Computed properties of Li2NbSe2 (P-4m2)

This crystal was derived from Li2VSe2 (P-4m2; itself a randomly generated crystal) by replacing V by Cr, then replacing Cr by Nb.

Structure relaxed by PBEsol in the program VASP. Relaxed separately: the machine-learned potential SevenNet-0, r2SCAN (VASP) and LDA (Quantum ESPRESSO).

Computing times, on virtual CPUs of a shared Intel Xeon server
Method | k-points | One run
PBEsol (VASP) | 9×9×6 | not given
LDA (Quantum ESPRESSO) | 9×9×6 | 82 s on 2 CPUs
r2SCAN (VASP) | 9×9×6 | not given
SevenNet-0 | n/a | under 1 s on 1 CPU
One run is the wall time to compute the 5-atom cell from scratch, at fixed geometry with those k-points, plus any analysis of its bands, orbitals and charges, which differs between methods.

The density of states is a broadened average over interpolated bands, and can be 20% or more from the value at the Fermi level itself.

The crystal is tetragonal (P-4m2). Its primitive cell in JSON:
{"lattice_angstrom": [[4.0929, 0.0, 0.0], [0.0, 4.0929, 0.0], [0.0, 0.0, 6.1157]], "species": ["Li", "Li", "Nb", "Se", "Se"], "fractional": [[0.0, 0.0, 0.5], [0.0, 0.0, 0.0], [0.5, 0.5, 0.5], [0.5, 0.0, 0.7467], [0.0, 0.5, 0.2533]]}

Property | Method and value
Formation energy (eV/atom) | PBEsol gives −0.570, SevenNet-0 gives −0.607, r2SCAN gives −0.720, LDA gives −0.597
Volume per atom (Å³) | PBEsol gives 20.49, SevenNet-0 gives 21.58, r2SCAN gives 21.08, LDA gives 19.59
Density of states at E_F (states/eV per atom) | PBEsol gives 1.06, r2SCAN gives 0.97, LDA gives 1.06
Highest phonon at Γ (cm⁻¹) | PBEsol gives 415, SevenNet-0 gives 413

It has no band gap in PBEsol, and the states at the Fermi level are mainly Nb d.

At 0 K, PBEsol finds it unstable against strain, though PBEsol in the program Quantum ESPRESSO finds no imaginary vibration at the zone centre.